Relaxed structures from a DFT study of Ti on Si's site at the Si core of the basal 30° Shockley partial in SiC (P63mc)

They can include metastable forms and reference structures, such as a clean host or a free molecule. Learned potentials proposed many of the starting structures, and made any amorphous part.

The defect in the dipole's cell (C448Si447Ti), relaxed in r2SCAN:
896
Lattice="19.1785 -20.1684 -0.681 18.2296 20.1684 0.7312 0 0 12.3107" pbc="T T T"
Si 11.868 0.265 0.047
Si 17.144 0.311 0.033
Si 20.817 -2.199 0.135
C 15.395 -0.33 0.088
C 17.274 -17.959 0.189
Si 20.837 -17.333 0.194
C 20.888 -15.442 0.247
C 20.897 -5.353 0.243
Si 19.105 -4.729 0.23
C 19.052 -2.833 0.16
C 24.435 -2.798 0.188
Si 15.491 -2.219 0.194
Si 26.214 -2.139 0.203
C 15.553 -15.436 0.282
Si 19.115 -14.809 0.258
C 19.142 -12.913 0.289
C 24.502 -12.926 0.313
Si 15.585 -12.289 0.323
Si 20.926 -12.289 0.29
C 15.593 -10.404 0.324
C 20.933 -10.398 0.302
Si 17.369 -9.772 0.302
Si 22.714 -9.762 0.323
C 17.362 -7.879 0.285
C 22.706 -7.861 0.317
Si 15.583 -7.261 0.299
Si 20.919 -7.244 0.284
C 15.562 -5.375 0.272
Si 13.782 -4.756 0.312
Si 24.474 -4.696 0.279
C 13.742 -2.863 0.276
Si 10.25 -2.318 0.338
C 13.805 -12.904 0.363
C 10.256 -10.394 0.428
C 26.288 -10.403 0.384
Si 12.035 -9.776 0.376
C 12.033 -7.893 0.356
Si 10.253 -7.285 0.418
Si 26.285 -7.212 0.392
C 10.249 -5.413 0.422
C 26.281 -5.3 0.359
Si 28.071 -9.769 0.451
C 28.067 -7.856 0.477
Si 8.479 -4.785 0.496
Si 29.896 -4.702 0.543
C 8.487 -2.906 0.535
C 31.674 -5.353 0.596
C 29.943 -2.805 0.603
Si 4.998 -2.222 0.65
Si 8.667 0.248 0.592
C 3.22 -2.845 0.665
Si 31.762 -2.205 0.687
C 5.074 -0.327 0.748
C 31.897 -0.32 0.832
Si 3.326 0.312 0.776
Si 35.424 0.319 0.835
Si 30.163 0.319 0.901
C 3.427 2.203 0.872
Si 7.051 2.787 0.938
C 8.848 2.115 0.989
C 30.306 2.188 0.998
Si 33.744 2.843 0.956
C 7.09 4.685 0.995
Si 5.304 5.338 0.963
Si 7.112 7.86 1.04
Si 10.698 5.296 1.122
Si 32.017 5.373 1.065
C 10.69 7.211 1.124
Ti 28.446 2.88 1.161
C 28.476 4.891 1.162
Si 26.698 5.426 1.245
C 26.696 7.306 1.235
Si 12.472 7.852 1.206
Si 28.486 7.897 1.173
C 12.464 9.753 1.216
Si 24.926 10.4 1.229
C 24.928 12.281 1.224
Si 12.473 12.921 1.248
C 25.002 2.255 1.323
C 12.497 4.683 1.259
C 23.18 4.754 1.325
Si 16.076 5.349 1.329
Si 21.401 5.373 1.345
C 16.051 7.246 1.284
C 21.382 7.265 1.311
Si 17.827 7.876 1.305
Si 23.151 7.898 1.286
C 17.817 9.765 1.293
C 23.148 9.777 1.267
Si 14.248 10.388 1.262
Si 19.596 10.399 1.293
C 14.254 12.289 1.282
C 19.603 12.292 1.3
Si 17.828 12.914 1.308
Si 23.158 12.909 1.27
C 17.853 14.804 1.339
C 23.174 14.792 1.301
Si 16.082 15.436 1.338
Si 21.41 15.431 1.337
Si 25.07 0.355 1.442
C 14.34 2.189 1.424
C 19.703 2.216 1.431
Si 12.524 2.786 1.355
Si 17.916 2.837 1.429
Si 23.221 2.867 1.376
C 17.864 4.726 1.36
C 16.134 17.332 1.399
Si 17.924 17.963 1.416
C 23.341 -0.296 1.529
Si 19.806 0.321 1.537
C 18.005 19.858 1.494
C 18.058 -0.322 1.576
Si 14.452 0.298 1.601
C 19.934 -17.959 1.718
Si 18.17 -17.329 1.736
C 16.394 -2.846 1.733
C 21.73 -2.822 1.697
Si 18.15 -2.21 1.687
Si 23.501 -2.181 1.691
C 12.663 -0.352 1.695
C 18.217 -15.44 1.791
Si 16.447 -14.806 1.821
Si 21.793 -14.815 1.796
C 21.819 -12.916 1.827
Si 18.252 -12.29 1.833
Si 23.607 -12.294 1.85
C 18.26 -10.402 1.839
Si 20.039 -9.768 1.838
C 14.695 -7.88 1.847
C 20.031 -7.872 1.825
Si 18.248 -7.253 1.817
C 18.226 -5.365 1.781
C 23.582 -5.334 1.82
Si 16.441 -4.739 1.793
Si 21.782 -4.718 1.776
C 27.208 -2.726 1.818
Si 12.828 -2.234 1.808
C 16.472 -12.913 1.853
Si 12.924 -12.274 1.914
C 12.928 -10.397 1.906
C 23.61 -10.396 1.868
Si 14.703 -9.771 1.866
Si 25.394 -9.76 1.914
C 25.388 -7.848 1.92
Si 12.913 -7.266 1.883
Si 23.598 -7.23 1.861
C 12.894 -5.38 1.867
Si 11.114 -4.758 1.944
Si 27.192 -4.658 1.904
Si 9.364 -9.775 1.975
C 9.362 -7.898 1.962
Si 7.589 -7.276 2.022
Si 28.966 -7.226 2.034
C 7.598 -5.4 2.045
C 11.067 -2.832 1.951
C 28.976 -5.32 2.051
Si 5.838 -4.75 2.105
Si 7.665 -2.259 2.117
Si 29.052 -2.165 2.144
Si 32.583 -4.727 2.16
C 5.876 -2.856 2.163
C 32.635 -2.832 2.229
Si 2.349 -2.209 2.215
C 7.827 -0.367 2.195
Si 34.434 -2.203 2.265
C 2.421 -0.314 2.292
Si 0.669 0.318 2.314
Si 6.026 0.287 2.277
C 29.267 -0.297 2.446
C 34.525 -0.308 2.364
Si 32.767 0.326 2.397
Si 27.63 0.558 2.382
C 6.126 2.175 2.444
Si 4.345 2.82 2.429
C 32.855 2.217 2.496
C 4.395 4.713 2.486
Si 9.781 2.727 2.619
Si 31.1 2.86 2.564
C 9.791 4.645 2.625
C 31.124 4.75 2.61
Si 8.001 5.309 2.559
C 8.008 7.222 2.584
Si 29.366 5.418 2.696
C 29.378 7.3 2.71
Si 9.792 7.849 2.653
C 9.787 9.755 2.679
Si 11.569 10.391 2.745
C 25.819 4.791 2.807
Si 13.394 5.329 2.8
C 13.375 7.23 2.76
C 24.039 7.284 2.824
Si 15.153 7.865 2.811
Si 20.492 7.885 2.848
Si 25.813 7.907 2.78
C 15.144 9.758 2.807
C 20.485 9.771 2.83
C 25.813 9.78 2.761
Si 16.925 10.393 2.829
Si 22.261 10.403 2.811
C 11.57 12.299 2.772
C 16.932 12.29 2.842
C 22.267 12.291 2.812
Si 15.153 12.913 2.83
Si 20.495 12.915 2.839
C 11.607 2.135 2.897
C 22.353 2.231 2.935
C 27.545 2.317 2.868
Si 25.821 2.915 2.863
C 15.19 4.713 2.868
C 20.524 4.737 2.896
Si 18.743 5.361 2.892
Si 24.048 5.399 2.851
C 18.719 7.255 2.851
C 15.18 14.805 2.862
C 20.517 14.801 2.87
Si 18.75 15.435 2.887
C 18.796 17.329 2.945
C 26.045 -0.256 2.984
C 17.036 2.206 2.977
Si 15.238 2.824 2.951
Si 20.573 2.848 2.955
C 15.403 -0.335 3.133
C 20.698 -0.311 3.095
Si 17.149 0.31 3.09
Si 22.443 0.336 3.05
C 19.05 -2.834 3.24
Si 20.814 -2.199 3.215
C 17.275 -17.957 3.267
Si 20.838 -17.333 3.269
C 20.889 -15.442 3.325
Si 19.115 -14.809 3.335
C 15.563 -5.376 3.347
C 20.896 -5.354 3.322
Si 19.104 -4.729 3.309
C 13.743 -2.867 3.333
C 24.446 -2.789 3.264
Si 15.492 -2.223 3.259
Si 26.234 -2.124 3.28
Si 11.792 0.254 3.296
C 15.555 -15.434 3.36
C 13.808 -12.903 3.44
C 19.142 -12.913 3.367
C 24.5 -12.923 3.391
Si 15.586 -12.288 3.399
Si 20.926 -12.29 3.368
C 15.593 -10.403 3.399
C 20.932 -10.398 3.38
Si 17.37 -9.772 3.378
Si 22.714 -9.763 3.401
C 12.033 -7.892 3.434
C 17.363 -7.879 3.361
C 22.706 -7.862 3.396
Si 15.583 -7.261 3.376
Si 20.918 -7.244 3.362
C 26.282 -5.301 3.435
Si 13.783 -4.758 3.384
Si 24.478 -4.691 3.357
C 10.255 -10.387 3.506
C 26.288 -10.404 3.462
Si 12.036 -9.774 3.451
Si 28.071 -9.769 3.528
Si 10.253 -7.287 3.486
Si 26.285 -7.212 3.469
C 10.248 -5.416 3.492
C 28.067 -7.856 3.554
Si 8.476 -4.79 3.585
Si 29.894 -4.702 3.626
C 8.474 -2.917 3.646
Si 10.229 -2.316 3.598
C 31.672 -5.353 3.675
C 3.221 -2.844 3.737
C 29.936 -2.805 3.693
Si 5 -2.221 3.719
Si 31.749 -2.189 3.772
C 5.084 -0.327 3.791
Si 3.33 0.312 3.833
Si 8.594 0.262 3.841
C 31.858 -0.293 3.927
Si 35.426 0.321 3.913
C 3.429 2.202 3.947
Si 30.1 0.354 4.001
Si 7.037 2.803 4.022
Si 33.746 2.846 4.037
Si 5.3 5.343 4.042
C 8.812 2.138 4.085
C 30.203 2.243 4.108
C 7.082 4.695 4.075
Si 32.02 5.376 4.143
Si 7.111 7.86 4.118
C 10.218 -0.507 4.16
Si 10.699 5.297 4.197
C 10.69 7.211 4.2
Si 28.472 2.935 4.276
C 12.502 4.688 4.33
C 28.485 4.808 4.253
Si 26.709 5.417 4.324
C 26.708 7.297 4.311
Si 12.472 7.852 4.283
Si 28.487 7.91 4.252
C 12.465 9.752 4.294
C 23.148 9.778 4.345
Si 14.248 10.389 4.339
Si 24.925 10.402 4.306
C 24.929 12.283 4.301
Si 12.472 12.921 4.326
Si 23.158 12.91 4.346
C 24.968 2.261 4.416
Si 12.537 2.796 4.426
C 17.862 4.725 4.438
C 23.175 4.755 4.405
Si 16.074 5.348 4.407
Si 21.4 5.375 4.423
C 16.051 7.245 4.362
C 21.381 7.266 4.389
Si 17.826 7.876 4.383
Si 23.151 7.898 4.364
C 17.817 9.765 4.371
Si 19.596 10.399 4.371
C 14.253 12.29 4.359
C 19.603 12.292 4.378
Si 17.828 12.914 4.386
C 17.853 14.804 4.417
C 23.174 14.793 4.374
Si 16.082 15.437 4.416
Si 21.41 15.431 4.412
Si 25.106 0.37 4.503
C 14.356 2.191 4.495
C 19.701 2.215 4.509
Si 17.913 2.835 4.507
Si 23.206 2.867 4.46
C 16.135 17.332 4.476
Si 17.924 17.963 4.494
C 23.359 -0.291 4.59
Si 19.795 0.32 4.617
C 18.005 19.858 4.573
C 18.04 -0.32 4.657
Si 14.537 0.297 4.664
C 19.937 -17.96 4.796
Si 18.172 -17.33 4.814
C 16.383 -2.843 4.812
C 21.733 -2.821 4.772
Si 18.143 -2.209 4.766
Si 23.504 -2.175 4.764
C 12.847 -0.367 4.752
C 18.218 -15.439 4.869
Si 16.448 -14.805 4.899
Si 21.79 -14.811 4.874
C 16.472 -12.911 4.931
C 21.818 -12.913 4.905
Si 18.253 -12.289 4.911
Si 23.606 -12.294 4.928
C 18.26 -10.401 4.917
C 23.61 -10.396 4.947
Si 14.708 -9.776 4.944
Si 20.039 -9.768 4.916
C 14.706 -7.893 4.924
C 20.03 -7.871 4.903
Si 18.246 -7.252 4.894
Si 23.598 -7.231 4.938
C 12.928 -5.418 4.945
C 18.222 -5.364 4.859
C 23.582 -5.335 4.895
Si 16.436 -4.738 4.872
Si 21.783 -4.717 4.853
C 27.196 -2.731 4.898
Si 12.874 -2.261 4.882
Si 12.926 -12.272 4.99
C 12.929 -10.395 4.983
Si 25.394 -9.76 4.991
C 9.364 -7.889 5.041
C 25.388 -7.847 4.998
Si 12.93 -7.286 4.961
Si 11.154 -4.837 5.018
Si 27.188 -4.658 4.983
C 11.168 -3.008 5.021
Si 9.365 -9.769 5.054
Si 7.588 -7.277 5.102
Si 28.965 -7.226 5.112
C 7.59 -5.404 5.126
C 28.973 -5.322 5.129
Si 5.829 -4.756 5.183
Si 32.583 -4.724 5.235
C 5.844 -2.869 5.243
Si 7.602 -2.251 5.199
Si 29.022 -2.147 5.222
C 32.637 -2.828 5.301
Si 2.356 -2.209 5.293
Si 34.435 -2.202 5.341
C 7.615 -0.358 5.295
C 2.44 -0.313 5.369
C 34.528 -0.306 5.437
Si 0.677 0.317 5.391
Si 5.929 0.303 5.368
C 29.16 -0.26 5.512
Si 32.775 0.331 5.466
C 6.102 2.189 5.524
Si 4.335 2.832 5.508
C 32.853 2.221 5.569
Si 31.102 2.866 5.637
C 4.389 4.721 5.564
Si 8.003 5.31 5.636
Si 9.8 2.74 5.687
C 9.797 4.653 5.702
C 31.129 4.754 5.689
C 8.008 7.222 5.662
Si 9.793 7.848 5.73
C 27.588 2.379 5.812
Si 29.374 5.429 5.765
C 13.373 7.228 5.839
C 29.379 7.303 5.779
C 9.787 9.754 5.757
C 25.815 9.781 5.837
Si 11.569 10.391 5.823
C 11.569 12.299 5.85
C 10.245 -0.515 5.9
Si 25.832 2.93 5.912
C 15.188 4.712 5.949
C 25.819 4.799 5.882
Si 13.392 5.325 5.881
Si 24.048 5.402 5.926
C 18.719 7.255 5.929
C 24.04 7.286 5.901
Si 15.153 7.865 5.889
Si 20.492 7.885 5.925
Si 25.817 7.906 5.856
C 15.143 9.758 5.885
C 20.485 9.771 5.908
Si 16.925 10.393 5.907
Si 22.262 10.404 5.888
C 16.932 12.29 5.92
C 22.268 12.293 5.889
Si 15.153 12.914 5.908
Si 20.496 12.915 5.917
C 15.179 14.806 5.939
C 20.518 14.802 5.947
C 25.946 -0.283 6.048
C 11.638 2.154 5.956
C 22.347 2.229 6.017
Si 15.234 2.823 6.032
Si 20.57 2.847 6.035
C 20.524 4.736 5.974
Si 18.743 5.361 5.969
Si 18.751 15.436 5.965
C 18.799 17.331 6.022
Si 22.454 0.335 6.118
Si 27.589 0.556 6.146
C 17.033 2.206 6.059
C 15.395 -0.33 6.244
C 20.705 -0.312 6.169
Si 11.869 0.265 6.203
Si 17.145 0.311 6.189
C 17.274 -17.957 6.343
Si 20.838 -17.332 6.348
C 19.051 -2.834 6.315
C 24.431 -2.799 6.342
Si 15.491 -2.219 6.35
Si 20.816 -2.2 6.291
C 15.555 -15.434 6.437
C 20.889 -15.442 6.402
Si 19.115 -14.808 6.413
C 19.142 -12.913 6.444
Si 20.926 -12.289 6.446
C 17.362 -7.879 6.44
Si 20.919 -7.244 6.44
C 15.563 -5.375 6.428
C 20.897 -5.353 6.399
Si 19.105 -4.729 6.386
Si 24.473 -4.696 6.435
C 13.742 -2.863 6.432
Si 26.208 -2.136 6.353
C 13.808 -12.902 6.518
C 24.502 -12.926 6.469
Si 15.586 -12.287 6.479
C 15.593 -10.403 6.48
C 20.933 -10.398 6.458
C 26.288 -10.403 6.539
Si 12.037 -9.773 6.531
Si 17.37 -9.772 6.457
Si 22.714 -9.762 6.479
C 12.033 -7.891 6.512
C 22.706 -7.861 6.473
Si 15.583 -7.26 6.454
Si 26.285 -7.211 6.548
C 26.28 -5.299 6.515
Si 13.782 -4.756 6.467
Si 10.25 -2.318 6.493
C 10.257 -10.388 6.583
Si 28.071 -9.769 6.606
C 28.066 -7.856 6.632
Si 10.253 -7.285 6.573
C 10.249 -5.413 6.577
Si 8.479 -4.784 6.651
Si 29.895 -4.699 6.698
C 8.487 -2.906 6.691
Si 8.667 0.248 6.747
C 31.673 -5.351 6.751
C 3.22 -2.845 6.82
C 29.94 -2.801 6.757
Si 4.999 -2.221 6.805
Si 31.754 -2.191 6.843
C 5.075 -0.327 6.903
Si 3.326 0.312 6.931
C 31.881 -0.296 6.988
Si 35.423 0.321 6.989
C 3.427 2.203 7.027
Si 30.144 0.347 7.062
C 8.848 2.115 7.144
Si 7.051 2.787 7.093
Si 33.745 2.846 7.111
Si 5.304 5.338 7.119
C 30.206 2.246 7.175
C 7.09 4.685 7.151
Si 32.021 5.377 7.222
Si 7.112 7.86 7.195
Si 28.485 2.982 7.301
C 28.494 4.836 7.319
Si 10.698 5.296 7.278
C 10.69 7.211 7.279
Si 28.488 7.908 7.328
C 12.497 4.683 7.414
Si 26.711 5.423 7.398
C 16.051 7.246 7.44
C 26.708 7.3 7.389
Si 12.472 7.852 7.361
Si 23.152 7.898 7.441
C 12.464 9.753 7.371
C 17.817 9.765 7.448
C 23.148 9.777 7.422
Si 14.248 10.389 7.417
Si 19.596 10.399 7.448
Si 24.926 10.4 7.384
C 14.253 12.29 7.437
C 24.928 12.281 7.379
Si 12.472 12.922 7.403
Si 23.158 12.909 7.425
C 24.991 2.253 7.478
Si 12.524 2.786 7.51
Si 23.216 2.865 7.532
C 17.862 4.726 7.515
C 23.179 4.753 7.481
Si 16.075 5.349 7.484
Si 21.401 5.373 7.5
C 21.382 7.265 7.466
Si 17.826 7.876 7.461
C 19.603 12.293 7.455
Si 17.827 12.915 7.463
C 17.853 14.804 7.494
C 23.174 14.792 7.456
Si 16.082 15.438 7.493
Si 21.41 15.431 7.492
Si 25.072 0.354 7.597
C 14.34 2.189 7.579
C 19.699 2.215 7.587
Si 17.913 2.837 7.585
C 16.133 17.333 7.553
Si 17.923 17.963 7.571
C 18.004 19.859 7.648
C 18.058 -0.322 7.732
C 23.342 -0.297 7.686
Si 19.805 0.32 7.693
Si 18.15 -2.21 7.843
Si 23.5 -2.181 7.847
Si 14.452 0.298 7.757
C 19.935 -17.959 7.872
Si 18.172 -17.329 7.89
C 18.218 -15.439 7.946
C 18.226 -5.365 7.937
Si 16.441 -4.739 7.949
Si 21.782 -4.718 7.932
C 16.394 -2.846 7.889
C 21.729 -2.822 7.852
C 12.663 -0.352 7.85
Si 16.449 -14.804 7.976
Si 21.793 -14.815 7.951
C 16.473 -12.912 8.008
C 21.819 -12.916 7.983
Si 18.253 -12.289 7.988
Si 23.607 -12.293 8.005
C 18.261 -10.401 7.994
C 23.61 -10.396 8.024
Si 14.703 -9.77 8.022
Si 20.039 -9.767 7.993
C 14.695 -7.88 8.002
C 20.031 -7.871 7.98
Si 12.913 -7.266 8.039
Si 18.248 -7.253 7.972
Si 23.598 -7.23 8.017
C 12.894 -5.379 8.023
C 23.582 -5.334 7.976
C 27.207 -2.72 7.972
Si 12.828 -2.234 7.963
Si 12.926 -12.272 8.068
C 12.929 -10.396 8.061
Si 9.364 -9.773 8.131
Si 25.394 -9.76 8.069
C 9.362 -7.897 8.118
C 25.388 -7.848 8.076
Si 11.114 -4.758 8.1
Si 27.191 -4.654 8.059
C 11.067 -2.832 8.107
Si 7.589 -7.275 8.178
Si 28.966 -7.224 8.189
C 7.598 -5.4 8.201
C 28.976 -5.318 8.205
Si 5.838 -4.75 8.261
Si 32.582 -4.723 8.313
C 5.876 -2.856 8.319
Si 7.665 -2.259 8.272
Si 29.053 -2.158 8.298
C 32.633 -2.826 8.38
Si 2.349 -2.209 8.37
Si 34.433 -2.202 8.419
C 7.827 -0.367 8.351
C 2.421 -0.314 8.447
Si 6.026 0.287 8.432
C 34.524 -0.307 8.517
Si 0.669 0.319 8.469
Si 27.638 0.552 8.502
C 29.277 -0.292 8.607
Si 32.766 0.329 8.553
C 6.126 2.175 8.599
C 32.853 2.219 8.644
Si 4.345 2.82 8.584
C 4.395 4.713 8.642
Si 31.101 2.863 8.712
Si 8.001 5.309 8.714
C 8.008 7.222 8.74
C 27.621 2.375 8.837
Si 9.781 2.727 8.775
C 9.791 4.645 8.781
C 31.129 4.752 8.766
Si 29.375 5.427 8.847
Si 9.792 7.849 8.808
C 9.787 9.755 8.835
C 13.374 7.23 8.916
C 29.379 7.302 8.858
Si 25.817 7.905 8.934
C 25.814 9.779 8.915
Si 11.569 10.392 8.901
C 11.569 12.299 8.927
Si 25.851 2.92 8.981
C 15.189 4.713 9.024
C 25.826 4.793 8.956
Si 13.394 5.329 8.955
Si 18.742 5.361 9.047
Si 24.052 5.398 9.002
C 18.719 7.255 9.006
C 24.042 7.283 8.978
Si 15.153 7.866 8.966
Si 20.492 7.885 9.002
C 15.143 9.758 8.962
C 20.485 9.771 8.986
Si 16.925 10.394 8.985
Si 22.261 10.403 8.966
C 16.932 12.291 8.998
C 22.267 12.291 8.967
Si 15.153 12.914 8.985
Si 20.495 12.915 8.995
C 15.179 14.807 9.016
C 20.517 14.801 9.025
Si 18.75 15.435 9.042
C 11.607 2.135 9.052
C 17.035 2.206 9.133
C 22.347 2.23 9.087
Si 15.237 2.824 9.107
Si 20.57 2.848 9.11
C 20.523 4.736 9.051
C 18.796 17.329 9.099
C 26.057 -0.244 9.153
Si 17.149 0.31 9.246
Si 22.447 0.336 9.207
C 15.403 -0.335 9.288
C 20.7 -0.312 9.252
C 17.279 -17.958 9.418
Si 20.838 -17.333 9.424
C 19.05 -2.834 9.396
C 24.449 -2.786 9.419
Si 15.492 -2.223 9.415
Si 20.815 -2.199 9.371
Si 26.237 -2.116 9.438
C 15.557 -15.434 9.513
C 20.889 -15.442 9.48
Si 19.115 -14.809 9.49
C 19.142 -12.913 9.522
C 24.5 -12.923 9.546
Si 20.926 -12.29 9.523
C 20.933 -10.398 9.535
Si 17.37 -9.772 9.534
C 17.363 -7.879 9.516
Si 15.583 -7.261 9.532
Si 20.918 -7.244 9.518
C 15.563 -5.376 9.502
C 20.896 -5.353 9.478
Si 13.783 -4.758 9.54
Si 19.104 -4.729 9.465
Si 24.48 -4.689 9.512
C 13.743 -2.867 9.489
Si 11.792 0.254 9.451
C 13.809 -12.903 9.595
Si 15.587 -12.288 9.555
C 15.593 -10.403 9.554
C 26.288 -10.403 9.617
Si 12.037 -9.774 9.607
Si 22.714 -9.763 9.557
C 12.033 -7.892 9.589
C 22.706 -7.862 9.551
Si 10.253 -7.287 9.641
Si 26.285 -7.211 9.624
C 10.248 -5.416 9.648
C 26.283 -5.299 9.59
C 10.256 -10.387 9.661
Si 28.071 -9.768 9.683
C 28.067 -7.856 9.709
Si 8.476 -4.79 9.74
C 31.673 -5.353 9.828
Si 29.894 -4.702 9.78
C 8.474 -2.917 9.802
C 29.938 -2.805 9.846
Si 10.229 -2.317 9.753
C 3.221 -2.844 9.892
Si 5 -2.221 9.874
Si 31.751 -2.19 9.927
C 5.084 -0.327 9.947
Si 3.33 0.312 9.988
Si 8.594 0.262 9.996
C 31.866 -0.296 10.084
Si 35.428 0.32 10.067
C 3.429 2.202 10.102
Si 30.11 0.352 10.154
C 8.812 2.138 10.241
C 30.213 2.24 10.25
Si 7.037 2.803 10.178
Si 33.752 2.845 10.184
C 7.082 4.695 10.23
Si 5.3 5.343 10.197
C 10.218 -0.507 10.316
Si 28.485 2.937 10.343
Si 32.022 5.375 10.299
Si 7.111 7.86 10.273
C 28.489 4.809 10.392
Si 10.699 5.297 10.352
C 10.69 7.211 10.355
Si 12.472 7.852 10.439
Si 28.488 7.909 10.406
C 12.465 9.753 10.449
C 24.978 2.264 10.54
C 12.502 4.688 10.485
Si 26.713 5.417 10.474
C 16.051 7.245 10.517
C 21.381 7.266 10.543
C 26.709 7.297 10.467
Si 17.826 7.876 10.538
Si 23.151 7.898 10.518
C 17.817 9.765 10.526
C 23.148 9.778 10.499
Si 14.248 10.389 10.495
Si 19.596 10.399 10.526
Si 24.926 10.402 10.46
C 14.253 12.29 10.514
C 19.603 12.292 10.533
C 24.929 12.283 10.455
Si 12.472 12.921 10.48
Si 17.828 12.914 10.541
Si 23.158 12.91 10.501
C 23.174 14.793 10.529
Si 12.536 2.796 10.581
Si 23.211 2.869 10.602
C 17.862 4.725 10.594
C 23.176 4.756 10.556
Si 16.074 5.348 10.562
Si 21.4 5.375 10.576
C 17.854 14.804 10.572
Si 16.082 15.437 10.57
Si 21.41 15.431 10.567
C 16.135 17.332 10.63
Si 17.924 17.963 10.648
C 23.369 -0.288 10.749
Si 25.119 0.375 10.661
C 14.356 2.191 10.651
C 19.701 2.215 10.665
Si 17.913 2.835 10.663
C 18.007 19.858 10.727
C 18.041 -0.32 10.813
Si 14.537 0.297 10.819
Si 19.796 0.32 10.772
C 21.735 -2.819 10.927
Si 18.143 -2.209 10.921
Si 23.507 -2.174 10.92
C 12.847 -0.367 10.907
C 19.937 -17.961 10.951
Si 18.171 -17.331 10.969
C 18.218 -15.44 11.024
Si 21.79 -14.811 11.03
Si 18.246 -7.253 11.05
C 18.222 -5.364 11.015
C 23.584 -5.334 11.05
Si 16.436 -4.738 11.027
Si 21.785 -4.716 11.008
C 16.383 -2.843 10.967
Si 12.874 -2.261 11.037
Si 16.448 -14.806 11.054
C 16.471 -12.912 11.086
C 21.818 -12.914 11.061
Si 12.925 -12.274 11.144
Si 18.252 -12.29 11.066
Si 23.606 -12.294 11.084
C 12.929 -10.396 11.139
C 18.26 -10.401 11.072
C 23.61 -10.396 11.102
Si 14.708 -9.777 11.099
Si 20.039 -9.768 11.071
Si 25.394 -9.76 11.146
C 14.706 -7.893 11.08
C 20.03 -7.872 11.058
Si 12.93 -7.286 11.117
Si 23.598 -7.23 11.093
C 12.928 -5.419 11.1
Si 27.189 -4.659 11.138
C 27.199 -2.731 11.054
Si 9.365 -9.771 11.21
C 9.365 -7.89 11.196
C 25.389 -7.847 11.153
Si 11.154 -4.838 11.174
C 11.168 -3.008 11.176
Si 7.588 -7.278 11.257
Si 28.965 -7.226 11.267
C 7.59 -5.405 11.281
C 28.974 -5.323 11.284
Si 5.829 -4.756 11.339
Si 32.585 -4.728 11.389
C 5.844 -2.869 11.398
Si 7.602 -2.251 11.354
Si 2.356 -2.209 11.448
Si 29.026 -2.153 11.375
C 32.641 -2.835 11.454
Si 34.437 -2.204 11.496
C 7.615 -0.358 11.451
C 2.44 -0.314 11.524
Si 0.677 0.317 11.547
Si 5.929 0.303 11.523
C 34.534 -0.31 11.592
Si 32.783 0.326 11.621
C 29.172 -0.271 11.668
C 6.102 2.189 11.68
C 32.869 2.217 11.713
Si 4.334 2.832 11.664
C 4.389 4.721 11.72
C 27.545 2.333 11.793
Si 9.8 2.74 11.842
Si 31.119 2.858 11.776
C 31.129 4.748 11.842
Si 8.003 5.31 11.791
C 8.008 7.222 11.818
C 9.797 4.653 11.858
Si 29.371 5.417 11.916
C 29.38 7.299 11.929
Si 9.793 7.848 11.886
C 9.787 9.755 11.912
Si 25.822 2.933 12.044
C 25.817 4.801 12.032
Si 13.392 5.325 12.036
C 13.373 7.228 11.995
Si 15.153 7.865 12.044
Si 25.814 7.908 12.011
C 15.143 9.758 12.04
C 25.814 9.782 11.991
Si 11.569 10.391 11.978
Si 22.262 10.403 12.043
C 11.57 12.299 12.005
C 22.268 12.292 12.044
C 10.244 -0.515 12.055
C 11.637 2.154 12.112
C 15.188 4.712 12.105
C 20.526 4.736 12.128
Si 18.744 5.361 12.124
Si 24.046 5.403 12.078
C 18.72 7.255 12.084
C 24.038 7.286 12.055
Si 20.492 7.885 12.08
C 20.485 9.771 12.063
Si 16.925 10.393 12.062
C 16.932 12.289 12.075
Si 15.154 12.913 12.063
Si 20.496 12.915 12.072
C 15.181 14.804 12.094
C 20.519 14.802 12.103
Si 18.751 15.436 12.12
C 25.964 -0.281 12.222
C 17.033 2.206 12.215
C 22.357 2.231 12.167
Si 15.234 2.823 12.187
Si 20.575 2.848 12.188
C 18.799 17.33 12.177
C 20.707 -0.311 12.323
Si 22.456 0.336 12.272
Si 27.606 0.568 12.264
